Relaxed structures from a DFT study of these cases:
- a 2-atom Ir cluster on graphene
- a single Ir adatom on graphene
- a 3-atom Ir cluster on graphene
- a 4-atom Ir cluster on graphene
- a 5-atom Ir cluster on graphene
- a 6-atom Ir cluster on graphene

They can include metastable forms and reference structures, such as a clean host or a free molecule. Learned potentials proposed many of the starting structures, and made any amorphous part.

A slab (C50Ir, net moment 1 μB), relaxed in r2SCAN+rVV10:
51
Lattice="12.2745 0 0 6.1372 10.63 0 0 0 18.5" pbc="T T F"
C -0.001 0 1.936
C 1.226 0.707 1.941
C 11.046 0.71 1.948
C 7.366 8.505 1.941
C 9.821 8.503 1.948
C 6.138 9.214 1.941
C 8.593 9.212 1.936
C 8.592 10.629 1.941
C 9.819 0.003 1.957
C 3.682 0.705 1.968
C 6.138 0.703 1.986
C 8.591 0.709 1.971
C 3.684 2.119 2.024
C 6.139 2.118 2.038
C 8.589 2.128 1.986
C 11.044 2.126 1.957
C 13.499 2.124 1.968
C 2.448 2.833 2.024
C 7.367 2.833 2.028
C 9.819 2.836 1.971
C 12.272 2.834 1.969
C 7.373 4.255 2.037
C 9.821 4.252 1.971
C 12.27 4.25 1.986
C 8.597 4.963 1.986
C 11.045 4.961 1.971
C 13.494 4.958 2.038
C 6.144 6.38 2.024
C 8.595 6.378 1.969
C 11.047 6.377 1.971
C 13.5 6.379 2.028
C 4.908 7.094 2.024
C 7.367 7.088 1.968
C 9.822 7.087 1.957
C 12.277 7.085 1.986
C 14.728 7.095 2.037
C 12.275 8.504 1.971
C 14.729 8.509 1.986
C 17.184 8.507 1.968
C 11.048 9.21 1.957
C 13.501 9.214 1.971
C 15.956 9.215 1.969
C 11.048 10.627 1.969
C 13.503 10.629 1.971
C 4.912 2.808 2.102
C 14.705 4.24 2.101
C 6.161 4.972 2.101
C 15.955 6.405 2.101
C 4.925 4.243 2.25
C 3.667 4.97 2.25
Ir 4.292 4.599 4.183

A slab (C50Ir, net moment 3 μB), relaxed in r2SCAN+rVV10:
51
Lattice="12.2745 0 0 6.1372 10.63 0 0 0 18.5" pbc="T T F"
C 0.004 0.002 2.001
C 2.455 0 2.001
C 4.906 0.002 2.001
C 7.354 0.006 2.002
C 9.83 0.006 2
C 1.23 0.709 2.001
C 3.68 0.71 2.001
C 6.123 0.717 2
C 8.592 0.721 2.002
C 11.061 0.717 2
C 1.229 2.127 2.001
C 3.681 2.127 2
C 6.133 2.128 1.999
C 8.592 2.142 2
C 11.051 2.128 1.999
C 2.455 2.835 2.001
C 4.908 2.836 1.999
C 7.365 2.839 1.999
C 9.82 2.839 1.999
C 12.276 2.836 2
C 2.455 4.251 2
C 4.91 4.252 1.999
C 7.364 4.255 1.999
C 9.82 4.255 1.999
C 12.274 4.252 2
C 3.683 4.958 2
C 6.137 4.961 1.999
C 8.592 4.962 2
C 11.047 4.961 2
C 13.501 4.958 2
C 3.682 6.374 2
C 6.139 6.377 2
C 8.592 6.378 2.001
C 11.045 6.377 2
C 13.502 6.373 2
C 4.913 7.084 2
C 7.366 7.086 2.001
C 9.819 7.086 2.001
C 12.271 7.084 2
C 14.729 7.071 1.999
C 4.923 8.496 2
C 7.367 8.503 2.001
C 9.818 8.503 2.001
C 12.261 8.496 2
C 14.729 8.492 2
C 6.141 9.21 2.001
C 8.592 9.213 2.001
C 11.044 9.21 2.001
C 13.492 9.207 2
C 15.967 9.207 2
Ir 14.728 9.928 3.867

A slab (C50Ir, net moment 0.9 μB), relaxed in PBEsol:
51
Lattice="12.294 0 0 6.147 10.6469 0 0 0 18.5294" pbc="T T F"
C 12.293 0.001 1.938
C 1.229 0.708 1.943
C 7.377 8.519 1.944
C 6.148 9.229 1.944
C 8.607 9.227 1.938
C 8.605 10.645 1.944
C 9.834 0.002 1.961
C 3.688 0.706 1.97
C 6.148 0.704 1.994
C 8.605 0.71 1.976
C 11.064 0.71 1.95
C 3.688 2.121 2.025
C 6.149 2.121 2.044
C 8.603 2.131 1.989
C 11.062 2.129 1.961
C 13.521 2.127 1.97
C 2.452 2.835 2.025
C 7.379 2.838 2.03
C 9.835 2.84 1.976
C 12.291 2.838 1.974
C 7.385 4.262 2.044
C 9.837 4.258 1.977
C 12.289 4.257 1.994
C 8.611 4.971 1.994
C 11.063 4.969 1.977
C 13.515 4.966 2.044
C 6.154 6.392 2.025
C 8.609 6.389 1.974
C 11.065 6.387 1.976
C 13.521 6.389 2.03
C 4.917 7.106 2.025
C 7.379 7.1 1.97
C 9.838 7.098 1.961
C 12.297 7.096 1.989
C 14.751 7.107 2.044
C 9.836 8.517 1.95
C 12.295 8.518 1.976
C 14.752 8.523 1.994
C 17.212 8.521 1.97
C 11.066 9.225 1.961
C 13.523 9.229 1.977
C 15.982 9.23 1.974
C 11.065 10.644 1.974
C 13.524 10.646 1.977
C 4.919 2.813 2.107
C 14.729 4.247 2.107
C 6.171 4.981 2.106
C 15.98 6.415 2.106
C 4.933 4.25 2.229
C 3.673 4.978 2.229
Ir 4.298 4.606 4.128

A slab (C50Ir, net moment 0.9 μB), relaxed in rev-vdW-DF2:
51
Lattice="12.3195 0 0 6.1598 10.669 0 0 0 18.5679" pbc="T T F"
C -0.001 0.001 1.943
C 1.231 0.71 1.948
C 7.392 8.536 1.948
C 6.161 9.248 1.948
C 8.624 9.246 1.943
C 8.623 10.668 1.948
C 9.854 0.003 1.965
C 3.696 0.708 1.973
C 6.16 0.707 1.995
C 8.623 0.711 1.979
C 11.086 0.712 1.955
C 3.697 2.127 2.028
C 6.161 2.126 2.045
C 8.62 2.136 1.993
C 11.084 2.134 1.965
C 13.549 2.133 1.973
C 2.457 2.843 2.028
C 7.393 2.844 2.034
C 9.855 2.846 1.979
C 12.316 2.844 1.977
C 7.399 4.271 2.045
C 9.857 4.267 1.98
C 12.315 4.265 1.995
C 8.629 4.981 1.995
C 11.086 4.979 1.98
C 13.544 4.976 2.045
C 6.167 6.404 2.029
C 8.627 6.402 1.977
C 11.088 6.401 1.979
C 13.55 6.402 2.034
C 4.926 7.12 2.029
C 7.394 7.114 1.974
C 9.859 7.113 1.965
C 12.323 7.111 1.993
C 14.782 7.121 2.045
C 9.857 8.534 1.955
C 12.32 8.535 1.979
C 14.783 8.54 1.995
C 17.248 8.538 1.974
C 11.089 9.244 1.965
C 13.551 9.248 1.979
C 16.015 9.249 1.976
C 11.088 10.666 1.977
C 13.552 10.668 1.979
C 4.929 2.82 2.111
C 14.76 4.256 2.111
C 6.183 4.991 2.11
C 16.014 6.427 2.11
C 4.943 4.259 2.258
C 3.68 4.988 2.258
Ir 4.308 4.617 4.192

A slab (C50Ir2, net moment 2 μB), relaxed in r2SCAN+rVV10:
52
Lattice="12.2745 0 0 6.1372 10.63 0 0 0 18.5" pbc="T T F"
C 4.907 0.002 1.943
C 3.682 0.711 1.936
C 6.135 0.71 1.943
C 3.682 2.125 1.923
C 6.137 2.126 1.912
C 8.593 2.129 1.946
C 2.455 2.836 1.942
C 4.911 2.831 1.905
C 7.365 2.835 1.913
C 9.82 2.838 1.946
C 4.914 4.246 1.914
C 7.367 4.248 1.907
C 9.818 4.254 1.938
C 6.14 4.954 1.915
C 8.593 4.96 1.926
C 8.59 6.379 1.945
C 0.004 0.003 2.047
C 2.455 0.001 1.965
C 7.357 0.004 2.009
C 1.23 0.712 1.985
C 8.593 0.718 2.01
C 11.045 0.72 2.026
C 11.046 2.13 1.967
C 13.501 2.127 1.961
C 12.275 2.835 1.96
C 2.455 4.247 1.968
C 12.271 4.249 1.971
C 3.689 4.952 1.959
C 11.046 4.961 1.966
C 13.499 4.954 2.008
C 3.703 6.357 2.044
C 6.141 6.368 1.962
C 11.043 6.377 1.985
C 4.917 7.059 2.047
C 7.368 7.084 1.972
C 9.819 7.088 1.961
C 12.271 7.084 2.044
C 7.372 8.504 2.012
C 9.819 8.504 1.959
C 12.266 8.512 2.022
C 8.597 9.215 1.972
C 11.044 9.216 1.964
C 9.818 0.027 2.085
C 13.486 6.363 2.085
C 6.159 9.219 2.089
C 13.477 9.23 2.082
C 14.733 7.066 2.232
C 4.924 8.492 2.234
C 14.698 8.513 2.298
C 15.966 9.244 2.295
Ir 14.675 7.688 4.261
Ir 16.703 8.809 4.282

A slab (C50Ir2, net moment 2 μB), relaxed in r2SCAN+rVV10:
52
Lattice="12.2745 0 0 6.1372 10.63 0 0 0 18.5" pbc="T T F"
C 9.818 0.008 1.95
C 6.139 0.701 1.95
C 8.591 0.71 1.924
C 8.589 2.127 1.922
C 11.042 2.129 1.943
C 7.366 2.828 1.949
C 9.818 2.836 1.92
C 12.267 4.25 1.95
C 9.818 4.254 1.921
C 8.599 4.963 1.949
C 11.045 4.961 1.924
C 11.049 6.377 1.924
C 13.495 6.376 1.949
C 9.827 7.089 1.95
C 12.276 7.085 1.922
C 12.276 8.503 1.921
C 14.728 8.511 1.949
C 11.052 9.21 1.943
C 13.505 9.212 1.922
C 13.503 10.629 1.924
C 2.455 0 2.001
C 12.273 0.005 2.001
C 1.227 0.709 2.001
C 3.684 0.704 2.001
C 11.044 0.712 1.966
C 6.14 2.117 1.986
C 13.497 2.125 2.001
C 12.27 2.835 1.965
C 7.37 4.249 1.967
C 13.492 4.959 1.986
C 8.602 6.38 1.985
C 14.724 7.09 1.968
C 9.824 8.504 1.965
C 8.597 9.214 2.001
C 15.954 9.222 1.986
C 11.05 10.627 1.965
C 3.686 2.118 2.052
C 2.446 2.834 2.052
C 4.914 2.808 2.074
C 14.704 4.242 2.074
C 6.165 4.945 2.071
C 15.929 6.394 2.072
C 7.39 7.096 2.074
C 7.373 8.505 2.052
C 17.18 8.531 2.074
C 6.134 9.22 2.052
C 4.929 4.238 2.225
C 3.66 4.97 2.225
C 6.159 6.369 2.225
C 4.891 7.101 2.225
Ir 4.332 4.668 4.229
Ir 5.488 6.67 4.23

A slab (C50Ir2), relaxed in r2SCAN+rVV10:
52
Lattice="12.2745 0 0 6.1372 10.63 0 0 0 18.5" pbc="T T F"
C 0 -0.001 2.007
C 4.909 0 2.007
C 7.364 0.003 2.006
C 9.82 0.002 2.006
C 1.227 0.707 2.005
C 3.682 0.707 2.006
C 6.137 0.709 2.007
C 8.592 0.71 2.008
C 11.047 0.708 2.007
C 1.228 2.122 1.999
C 3.682 2.122 2
C 6.139 2.124 2.006
C 8.592 2.126 2.009
C 11.046 2.124 2.004
C 2.455 2.818 1.995
C 4.914 2.833 2.001
C 7.366 2.833 2.008
C 9.819 2.833 2.006
C 12.271 2.833 1.998
C 2.455 4.241 1.975
C 4.924 4.244 1.998
C 12.26 4.243 1.993
C 7.367 4.251 2.007
C 9.818 4.25 2.004
C 3.692 4.956 1.976
C 6.141 4.958 2.002
C 8.592 4.96 2.007
C 11.044 4.958 1.997
C 13.492 4.956 1.975
C 3.691 6.384 1.977
C 6.141 6.38 2.003
C 8.592 6.377 2.007
C 11.044 6.38 1.997
C 13.492 6.385 1.975
C 4.924 7.095 1.999
C 7.367 7.086 2.007
C 9.817 7.087 2.005
C 12.259 7.096 1.992
C 14.729 7.099 1.976
C 4.914 8.505 2.003
C 7.366 8.504 2.009
C 9.818 8.504 2.006
C 12.27 8.507 1.998
C 14.729 8.522 1.996
C 6.139 9.214 2.007
C 8.592 9.213 2.01
C 11.044 9.215 2.005
C 13.502 9.217 2
C 15.957 9.216 2.002
C 8.592 10.629 2.008
Ir 14.71 5.663 3.82
Ir 14.661 5.653 6.031

A slab (C50Ir2), relaxed in r2SCAN+rVV10:
52
Lattice="12.2745 0 0 6.1372 10.63 0 0 0 18.5" pbc="T T F"
C 9.819 0 2.008
C 1.224 0.707 2.002
C 3.682 0.692 1.997
C 6.141 0.707 2
C 8.593 0.708 2.007
C 11.046 0.708 2.007
C 3.682 2.115 1.976
C 6.152 2.117 1.996
C 8.594 2.125 2.005
C 11.045 2.125 2.006
C 13.488 2.118 1.998
C 2.446 2.829 1.977
C 4.919 2.828 1.976
C 7.368 2.832 2
C 9.82 2.835 2.007
C 12.271 2.832 2.001
C 4.919 4.257 1.978
C 7.368 4.255 2
C 9.82 4.252 2.007
C 12.271 4.254 2.001
C 14.719 4.257 1.976
C 3.682 4.972 1.976
C 6.153 4.969 1.996
C 8.594 4.962 2.005
C 11.045 4.962 2.005
C 13.487 4.969 1.996
C 6.141 6.38 2
C 8.593 6.379 2.007
C 11.046 6.379 2.007
C 13.498 6.38 2
C 15.957 6.396 1.995
C 4.909 7.091 2
C 7.367 7.088 2.005
C 9.82 7.087 2.008
C 12.273 7.088 2.005
C 14.73 7.091 1.999
C 4.91 8.506 2.005
C 7.365 8.504 2.007
C 9.82 8.503 2.007
C 12.274 8.504 2.006
C 14.729 8.507 2.005
C 6.137 9.213 2.007
C 8.592 9.21 2.006
C 11.047 9.21 2.005
C 13.502 9.213 2.006
C 15.957 9.214 2.006
C 6.135 10.629 2.006
C 8.592 10.626 2.001
C 11.047 10.626 2
C 13.504 10.628 2.005
Ir 3.702 3.565 3.819
Ir 3.768 3.634 6.029

A slab (C50Ir2, net moment 1.8 μB), relaxed in PBEsol:
52
Lattice="12.294 0 0 6.147 10.6469 0 0 0 18.5294" pbc="T T F"
C 7.378 -0.001 1.927
C 8.604 0.711 1.927
C 8.604 2.13 1.92
C 11.06 2.132 1.949
C 7.38 2.831 1.945
C 9.835 2.839 1.92
C 9.834 4.26 1.921
C 8.614 4.97 1.945
C 11.063 4.969 1.927
C 11.066 6.388 1.927
C 13.515 6.387 1.946
C 12.295 7.096 1.921
C 12.294 8.517 1.921
C 14.75 8.525 1.947
C 11.069 9.225 1.949
C 13.525 9.227 1.921
C 2.459 0 2.014
C 9.834 0.007 1.956
C 12.293 0.004 2.014
C 1.23 0.71 2.014
C 3.689 0.706 2.013
C 6.149 0.702 1.955
C 11.063 0.713 1.974
C 6.151 2.12 1.99
C 13.519 2.128 2.013
C 12.29 2.84 1.974
C 7.383 4.255 1.958
C 12.286 4.257 1.956
C 13.513 4.968 1.991
C 8.616 6.389 1.991
C 9.842 7.1 1.956
C 14.746 7.102 1.96
C 9.839 8.517 1.974
C 8.61 9.228 2.014
C 15.978 9.237 1.992
C 11.067 10.644 1.973
C 3.691 2.122 2.065
C 2.45 2.838 2.065
C 4.924 2.813 2.083
C 14.727 4.251 2.083
C 6.177 4.951 2.055
C 15.952 6.405 2.056
C 7.402 7.106 2.084
C 7.385 8.519 2.065
C 17.205 8.544 2.084
C 6.144 9.235 2.066
C 4.938 4.246 2.214
C 3.668 4.98 2.215
C 6.168 6.377 2.215
C 4.897 7.11 2.215
Ir 4.34 4.677 4.195
Ir 5.495 6.678 4.196

A slab (C50Ir2, net moment 1.8 μB), relaxed in rev-vdW-DF2:
52
Lattice="12.3195 0 0 6.1598 10.669 0 0 0 18.5679" pbc="T T F"
C 7.393 -0.001 1.937
C 8.622 0.712 1.937
C 8.621 2.135 1.932
C 9.855 2.845 1.931
C 9.854 4.269 1.932
C 11.086 4.979 1.937
C 11.089 6.401 1.937
C 12.321 7.111 1.932
C 12.32 8.535 1.931
C 13.554 9.246 1.932
C 2.463 0 2.011
C 9.854 0.007 1.962
C 12.318 0.004 2.011
C 1.232 0.711 2.011
C 3.697 0.708 2.011
C 6.161 0.704 1.962
C 11.085 0.714 1.977
C 6.163 2.125 1.995
C 11.083 2.136 1.955
C 13.547 2.133 2.011
C 7.394 2.838 1.955
C 12.316 2.846 1.977
C 7.396 4.265 1.966
C 12.312 4.266 1.962
C 8.631 4.98 1.955
C 13.542 4.978 1.995
C 8.633 6.403 1.995
C 13.544 6.4 1.956
C 9.863 7.115 1.962
C 14.779 7.115 1.967
C 9.859 8.535 1.977
C 14.781 8.542 1.955
C 8.628 9.247 2.011
C 11.092 9.244 1.955
C 16.012 9.255 1.995
C 11.089 10.666 1.977
C 3.699 2.127 2.059
C 2.456 2.844 2.059
C 4.933 2.821 2.081
C 14.759 4.26 2.081
C 6.187 4.963 2.058
C 15.988 6.417 2.058
C 7.416 7.12 2.081
C 7.399 8.536 2.059
C 17.242 8.56 2.081
C 6.157 9.254 2.059
C 4.947 4.256 2.221
C 3.676 4.99 2.221
C 6.179 6.391 2.221
C 4.909 7.124 2.221
Ir 4.347 4.683 4.238
Ir 5.51 6.698 4.237

A slab (C50Ir2, net moment 0.5 μB), relaxed in PBEsol:
52
Lattice="12.294 0 0 6.147 10.6469 0 0 0 18.5294" pbc="T T F"
C 0 0 2.009
C 4.918 0 2.002
C 7.376 0.003 2
C 9.836 0.003 2.005
C 1.229 0.707 2.008
C 3.689 0.707 2.005
C 6.147 0.71 2.002
C 8.606 0.711 2.003
C 11.065 0.71 2.009
C 1.23 2.125 2.007
C 3.688 2.125 2.005
C 6.149 2.128 2.004
C 8.606 2.129 2.007
C 11.062 2.128 2.008
C 2.459 2.82 2.008
C 4.922 2.837 2.005
C 7.378 2.839 2.007
C 9.834 2.839 2.008
C 12.29 2.838 2.007
C 2.459 4.247 1.987
C 4.934 4.249 2.009
C 12.277 4.249 2.006
C 7.379 4.258 2.009
C 9.833 4.258 2.007
C 3.699 4.963 1.987
C 6.151 4.966 2.009
C 8.606 4.969 2.009
C 11.061 4.966 2.005
C 13.513 4.963 1.985
C 3.699 6.394 1.987
C 6.151 6.391 2.011
C 8.606 6.388 2.009
C 11.061 6.391 2.001
C 13.513 6.395 1.98
C 4.934 7.108 2.009
C 7.379 7.099 2.01
C 9.833 7.099 2.005
C 12.277 7.108 1.998
C 14.753 7.11 1.98
C 4.922 8.519 2.008
C 7.378 8.518 2.01
C 9.834 8.518 2.004
C 12.29 8.52 1.997
C 14.753 8.537 1.998
C 6.149 9.229 2.01
C 8.606 9.227 2.008
C 11.062 9.229 2.001
C 13.524 9.232 1.997
C 15.982 9.232 2.003
C 8.606 10.646 2.007
Ir 14.743 5.674 3.776
Ir 14.719 5.657 5.97

A slab (C50Ir2, net moment 0.3 μB), relaxed in rev-vdW-DF2:
52
Lattice="12.3195 0 0 6.1598 10.669 0 0 0 18.5679" pbc="T T F"
C 0 0 2.017
C 4.928 0 2.017
C 7.391 0.002 2.015
C 9.856 0.003 2.016
C 1.232 0.709 2.015
C 3.696 0.709 2.015
C 6.16 0.711 2.017
C 8.623 0.712 2.017
C 11.088 0.711 2.017
C 1.232 2.13 2.007
C 3.695 2.13 2.008
C 6.161 2.132 2.016
C 8.624 2.134 2.019
C 11.086 2.132 2.015
C 2.464 2.827 2
C 4.932 2.844 2.008
C 7.393 2.845 2.018
C 9.855 2.845 2.017
C 12.316 2.844 2.007
C 2.464 4.256 1.973
C 4.943 4.259 2.002
C 7.394 4.267 2.016
C 9.853 4.267 2.015
C 12.304 4.259 1.999
C 3.705 4.973 1.974
C 6.163 4.976 2.009
C 8.624 4.979 2.017
C 11.084 4.976 2.006
C 13.542 4.973 1.973
C 3.705 6.407 1.974
C 6.163 6.404 2.009
C 8.624 6.402 2.017
C 11.084 6.404 2.006
C 13.542 6.407 1.973
C 4.943 7.121 2.002
C 7.394 7.114 2.016
C 9.853 7.114 2.015
C 12.304 7.122 1.999
C 14.784 7.124 1.974
C 4.932 8.537 2.009
C 7.393 8.536 2.018
C 9.855 8.536 2.017
C 12.316 8.537 2.007
C 14.784 8.553 2.001
C 6.161 9.248 2.016
C 8.624 9.246 2.019
C 11.086 9.248 2.015
C 13.552 9.251 2.007
C 16.015 9.251 2.008
C 8.624 10.668 2.017
Ir 14.771 5.686 3.812
Ir 14.735 5.675 6.02

A slab (C50Ir3, net moment 3 μB), relaxed in r2SCAN+rVV10:
53
Lattice="12.2745 0 0 6.1372 10.63 0 0 0 18.5" pbc="T T F"
C 1.234 0.708 1.991
C 3.682 0.709 1.988
C 6.133 0.697 1.999
C 8.598 0.692 2.046
C 11.062 0.7 2
C 1.23 2.124 1.991
C 3.674 2.126 1.993
C 6.118 2.122 2.026
C 8.606 2.118 2.025
C 11.063 2.122 2.004
C 2.452 2.837 1.99
C 4.893 2.838 2
C 7.35 2.842 2.026
C 9.838 2.84 2.027
C 12.282 2.835 1.995
C 4.894 4.259 2.001
C 9.824 4.265 1.994
C 12.275 4.252 1.988
C 14.722 4.253 1.991
C 3.673 4.966 1.995
C 6.124 4.973 2.021
C 8.604 4.972 2.003
C 11.049 4.965 1.984
C 13.498 4.963 1.988
C 6.132 6.384 2.013
C 8.595 6.38 1.994
C 11.047 6.38 1.979
C 13.499 6.38 1.988
C 15.952 6.382 2.001
C 4.907 7.089 2.006
C 7.364 7.088 2.003
C 9.822 7.088 1.982
C 12.274 7.088 1.982
C 14.726 7.09 1.997
C 4.913 8.502 2.006
C 7.368 8.5 1.996
C 9.82 8.503 1.982
C 12.272 8.502 1.984
C 14.729 8.503 2.002
C 6.142 9.208 2
C 8.595 9.211 1.988
C 11.047 9.211 1.982
C 13.499 9.21 1.996
C 15.962 9.206 2.01
C 6.146 10.624 1.995
C 8.596 10.628 1.988
C 11.045 10.626 1.987
C 13.491 10.619 2.007
C 15.97 10.616 2.016
C 7.359 4.268 2.051
Ir 9.048 1.835 4.098
Ir 6.947 3.159 4.102
Ir 8.089 2.634 6.103

A slab (C50Ir3, net moment 3 μB), relaxed in r2SCAN+rVV10:
53
Lattice="12.2745 0 0 6.1372 10.63 0 0 0 18.5" pbc="T T F"
C 4.907 0.001 1.939
C 6.135 0.707 1.934
C 3.683 6.376 1.95
C 13.503 6.378 1.927
C 12.278 7.089 1.924
C 14.732 7.085 1.927
C 12.274 8.505 1.915
C 14.728 8.5 1.928
C 11.048 9.216 1.937
C 13.502 9.209 1.916
C 13.497 10.625 1.929
C 2.453 0.004 1.998
C 1.229 0.709 2.035
C 3.682 0.711 1.967
C 8.585 0.699 1.977
C 1.229 2.131 2.032
C 3.681 2.127 1.964
C 6.133 2.123 1.956
C 8.577 2.11 2.042
C 2.458 2.838 1.983
C 4.908 2.834 1.958
C 7.357 2.828 2.002
C 4.906 4.25 1.968
C 7.348 4.245 2.046
C 2.456 4.253 1.962
C 12.28 4.256 2.02
C 3.684 4.96 1.954
C 6.133 4.959 2.001
C 11.065 4.977 2.044
C 13.506 4.963 1.96
C 6.136 6.379 2.005
C 11.054 6.383 1.97
C 4.912 7.083 1.976
C 7.361 7.096 2.029
C 9.822 7.097 2.003
C 4.911 8.5 1.988
C 7.364 8.509 2.014
C 9.819 8.509 1.975
C 6.136 9.209 2.015
C 8.592 9.217 1.999
C 15.958 9.207 1.967
C 6.142 10.623 2.048
C 15.956 10.618 2.006
C 11.05 0.689 2.08
C 12.292 2.84 2.082
C 8.578 4.974 2.111
C 8.589 6.398 2.057
C 11.063 2.113 2.179
C 9.816 2.821 2.193
C 9.824 4.278 2.205
Ir 10.092 2.363 4.255
Ir 9.138 4.661 4.268
Ir 9.963 3.653 6.226

A slab (C50Ir3, net moment 1 μB), relaxed in r2SCAN+rVV10:
53
Lattice="12.2745 0 0 6.1372 10.63 0 0 0 18.5" pbc="T T F"
C 9.821 0 1.913
C 8.592 0.709 1.912
C 11.044 0.701 1.934
C 8.591 2.126 1.882
C 11.04 2.122 1.889
C 7.365 2.834 1.912
C 9.812 2.83 1.855
C 9.812 4.248 1.889
C 4.918 4.252 1.934
C 7.365 4.253 1.913
C 3.689 4.965 1.891
C 6.136 4.96 1.914
C 8.584 4.962 1.933
C 3.69 6.383 1.857
C 6.137 6.379 1.914
C 4.911 7.088 1.884
C 14.737 7.09 1.891
C 4.91 8.503 1.914
C 14.733 8.511 1.933
C 15.956 9.212 1.914
C 7.368 0.006 1.98
C 6.141 0.711 2.027
C 6.144 2.126 1.98
C 4.918 2.836 2.013
C 12.248 2.822 1.953
C 12.255 4.241 2.021
C 2.478 4.269 1.951
C 11.023 4.944 1.953
C 13.521 4.972 2.016
C 8.584 6.378 2.014
C 13.528 6.389 1.95
C 7.358 7.087 1.982
C 7.361 8.502 2.03
C 6.134 9.207 1.983
C 13.507 9.22 2.012
C 6.132 10.623 2.015
C 4.914 0.002 2.103
C 1.22 0.688 2.123
C 3.688 0.712 2.137
C 3.704 2.122 2.12
C 9.798 7.091 2.122
C 9.814 8.502 2.137
C 12.282 8.525 2.12
C 8.588 9.21 2.104
C 11.052 9.216 2.136
C 8.587 10.626 2.138
C 13.477 2.125 2.202
C 2.468 2.856 2.199
C 11.034 6.357 2.201
C 12.299 7.088 2.199
Ir 1.741 2.65 4.226
Ir 11.757 6.562 4.226
Ir 12.88 4.602 4.251

A slab (C50Ir3, net moment 3 μB), relaxed in r2SCAN+rVV10:
53
Lattice="12.2745 0 0 6.1372 10.63 0 0 0 18.5" pbc="T T F"
C 0.004 0.004 1.991
C 2.455 0.001 2.007
C 4.908 0.001 2.013
C 7.36 0.002 2.005
C 9.82 0.016 1.987
C 1.229 0.711 1.999
C 3.681 0.71 2.01
C 6.134 0.711 2.011
C 8.592 0.712 1.999
C 11.048 0.713 1.989
C 1.227 2.127 1.999
C 3.682 2.126 2.004
C 6.137 2.126 2.01
C 8.592 2.127 2.005
C 11.048 2.127 1.998
C 2.454 2.833 1.998
C 4.91 2.833 2.005
C 7.365 2.834 2.01
C 9.82 2.835 2.004
C 12.275 2.834 1.999
C 2.454 4.248 1.989
C 4.91 4.249 1.999
C 7.368 4.25 2.011
C 12.273 4.25 1.999
C 9.821 4.251 2.01
C 3.682 4.945 1.987
C 6.141 4.959 2.005
C 8.594 4.96 2.013
C 11.046 4.96 2.007
C 13.498 4.957 1.99
C 3.681 6.365 1.97
C 6.153 6.369 2.005
C 8.595 6.377 2.013
C 11.046 6.377 2.01
C 13.488 6.37 1.991
C 4.919 7.081 1.984
C 7.368 7.084 2.008
C 9.82 7.086 2.014
C 12.271 7.085 2.004
C 14.718 7.079 1.975
C 4.921 8.512 1.974
C 7.368 8.506 2.004
C 9.819 8.504 2.014
C 12.271 8.507 2.008
C 14.721 8.509 1.984
C 6.151 9.221 1.991
C 8.594 9.213 2.01
C 11.044 9.214 2.013
C 13.486 9.222 2.005
C 15.958 9.225 1.971
Ir 15.956 7.795 3.815
Ir 4.678 7.203 5.929
Ir 14.954 8.384 5.928

A slab (C50Ir3, net moment 1 μB), relaxed in PBEsol:
53
Lattice="12.294 0 0 6.147 10.6469 0 0 0 18.5294" pbc="T T F"
C 9.836 0.001 1.903
C 8.605 0.71 1.902
C 11.061 0.702 1.929
C 8.605 2.129 1.872
C 11.056 2.125 1.893
C 7.376 2.838 1.902
C 9.827 2.834 1.853
C 4.927 4.258 1.929
C 7.377 4.259 1.903
C 9.827 4.254 1.893
C 3.696 4.973 1.893
C 6.146 4.968 1.903
C 8.597 4.969 1.929
C 3.697 6.393 1.853
C 6.147 6.389 1.902
C 4.919 7.099 1.872
C 14.761 7.103 1.893
C 4.918 8.517 1.902
C 14.757 8.526 1.929
C 15.982 9.227 1.903
C 7.38 0.006 1.974
C 6.15 0.712 2.023
C 6.154 2.13 1.974
C 4.926 2.84 2.014
C 12.266 2.825 1.973
C 2.486 4.276 1.974
C 11.038 4.951 1.973
C 8.597 6.387 2.014
C 13.552 6.403 1.973
C 7.37 7.098 1.975
C 7.373 8.516 2.024
C 6.144 9.222 1.975
C 13.528 9.234 2.013
C 6.142 10.64 2.014
C 4.921 0.002 2.103
C 1.221 0.689 2.133
C 3.694 0.712 2.142
C 3.711 2.126 2.133
C 12.274 4.247 2.056
C 13.544 4.98 2.057
C 9.813 7.102 2.133
C 9.83 8.515 2.142
C 12.302 8.539 2.132
C 8.602 9.225 2.103
C 11.069 9.231 2.142
C 8.601 10.643 2.142
C 13.498 2.128 2.223
C 2.473 2.861 2.223
C 11.05 6.367 2.223
C 12.32 7.1 2.223
Ir 1.747 2.651 4.227
Ir 12.908 4.613 4.21
Ir 11.775 6.576 4.227

A slab (C50Ir3, net moment 1 μB), relaxed in rev-vdW-DF2:
53
Lattice="12.3195 0 0 6.1598 10.669 0 0 0 18.5679" pbc="T T F"
C 9.857 0.001 1.921
C 8.624 0.712 1.918
C 11.084 0.703 1.942
C 8.623 2.134 1.888
C 11.081 2.13 1.9
C 7.392 2.845 1.918
C 9.848 2.841 1.865
C 4.936 4.267 1.941
C 7.393 4.269 1.92
C 9.848 4.264 1.899
C 3.702 4.983 1.9
C 6.158 4.979 1.921
C 8.615 4.98 1.941
C 3.703 6.405 1.865
C 6.159 6.402 1.919
C 4.928 7.113 1.89
C 14.79 7.116 1.899
C 4.928 8.534 1.919
C 14.787 8.543 1.94
C 16.014 9.245 1.921
C 7.396 0.006 1.984
C 6.164 0.714 2.028
C 6.167 2.135 1.984
C 4.936 2.846 2.018
C 12.294 2.832 1.968
C 2.487 4.284 1.967
C 12.3 4.256 2.042
C 11.063 4.963 1.967
C 13.57 4.99 2.04
C 8.615 6.401 2.019
C 13.577 6.414 1.966
C 7.385 7.112 1.986
C 7.388 8.533 2.031
C 6.156 9.241 1.986
C 13.556 9.253 2.017
C 6.155 10.662 2.02
C 4.932 0.002 2.1
C 1.225 0.691 2.128
C 3.702 0.714 2.135
C 3.717 2.13 2.126
C 9.834 7.117 2.127
C 9.851 8.533 2.135
C 12.327 8.556 2.125
C 8.62 9.245 2.102
C 11.093 9.25 2.134
C 8.619 10.666 2.136
C 13.527 2.132 2.218
C 2.477 2.866 2.217
C 11.074 6.381 2.216
C 12.344 7.114 2.215
Ir 1.754 2.652 4.261
Ir 12.932 4.622 4.264
Ir 11.796 6.595 4.259
